Relaxed point defects in Mg3BN3 (P63/mmc)

Each is one defect in a periodic cell, named by the atoms that it adds and removes. Nearby atoms may have rearranged, and its site needn't be the most stable one. Unless it was free, the lattice is the bulk crystal's, which may come from another functional.

One interstitial Ni atom (B14Mg42N42Ni), relaxed in r2SCAN with the lattice free:
99
Lattice="-7.0789 -6.1726 -0.0071 -8.8343 3.0699 -0.027 -0.0396 0.027 -16.0306" pbc="T T T"
B -7.148 -6.121 -15.982
B -10.665 0.005 -16.006
B -3.579 0.017 -16.011
N -5.372 -3.058 -14.784
N -7.124 0.019 -14.79
N -12.433 -3.061 -14.744
N -8.888 -3.06 -14.735
N -10.662 0.013 -14.668
N -3.59 0.026 -14.673
N -7.129 -6.129 -14.644
Mg -10.647 -4.063 -14.086
Mg -12.474 -1.011 -14.096
Mg -8.861 -1.033 -14.081
Mg -5.388 -1.035 -14.087
Mg -1.818 -0.998 -14.07
Mg -7.106 2.049 -14.093
Mg -7.127 -4.045 -14.047
Mg -7.143 -6.127 -12.095
N -10.69 -4.104 -12.063
Mg -12.443 -3.058 -12.06
N -12.421 -1.014 -12.065
N -8.893 -0.994 -12.059
N -5.362 -1.004 -12.056
Mg -10.66 0.026 -12.145
Mg -3.6 0.028 -12.127
N -7.13 2.082 -12.058
N -7.132 -4.087 -12.02
N -1.831 -0.996 -12.031
Mg -7.127 0.034 -11.973
Mg -8.916 -3.056 -11.906
Mg -5.363 -3.058 -11.896
Mg -10.729 -4.139 -10.027
Mg -7.144 -4.107 -9.965
Mg -12.366 -1.013 -10.024
Mg -8.923 -0.972 -10.022
Mg -5.33 -0.978 -10.017
Mg -1.835 -0.996 -9.987
Mg -7.155 2.119 -10.019
N -8.983 -3.034 -9.579
N -5.31 -3.037 -9.506
N -7.128 0.043 -9.458
N -12.457 -3.058 -9.397
N -10.655 0.039 -9.324
N -3.605 0.029 -9.306
N -0.075 0.023 -9.299
B -8.903 -3.175 -8.239
B -5.481 -3.102 -8.169
B -12.43 -3.06 -8.06
B -7.08 0.084 -8.124
B -10.619 -0.004 -7.989
B -3.63 -0.04 -7.972
B -0.049 0.012 -7.958
Ni -7.215 -3.501 -7.057
N -9.091 -3.369 -6.9
N -5.334 -3.13 -6.794
N -7.025 0.174 -6.789
N -12.399 -3.058 -6.72
N -10.59 -0.052 -6.647
N -3.655 -0.116 -6.63
N -8.865 3.01 -6.64
Mg -8.958 -5.28 -6.076
Mg -3.569 -2.156 -6.062
Mg -14.141 -2.085 -6.06
Mg -10.61 -2.127 -6.116
Mg -8.804 0.989 -6.05
Mg -5.32 1.128 -6.044
Mg -6.657 -1.601 -5.89
Mg -8.777 -3.093 -4.115
N -10.573 -2.082 -4.065
Mg -10.607 -0.039 -4.126
Mg -3.574 -0.041 -4.056
Mg -0.029 0.005 -4.091
N -8.882 -5.154 -4.04
Mg -12.364 -3.076 -3.975
N -14.161 -2.089 -4.019
N -3.56 -2.094 -4.018
N -7.037 -1.98 -3.974
N -8.875 1.035 -4.002
N -5.311 1.043 -4.001
Mg -5.32 -3.126 -3.839
Mg -7.101 0.087 -3.749
Mg -8.867 -5.134 -2.001
Mg -14.186 -2.129 -1.979
Mg -3.512 -2.057 -1.969
Mg -10.573 -2.043 -2.017
Mg -8.945 1.08 -1.963
Mg -5.241 1.051 -1.954
Mg -7.109 -2.052 -1.945
N -12.359 -3.078 -1.394
N -8.845 -3.091 -1.379
N -5.322 -3.101 -1.432
N -7.093 0.043 -1.439
N -7.123 -6.15 -1.291
N -10.626 -0.022 -1.316
N -3.532 -0.017 -1.323
B -12.373 -3.079 -0.051
B -5.326 -3.095 -0.089
B -7.09 0.021 -0.095
B -8.847 -3.092 -0.039
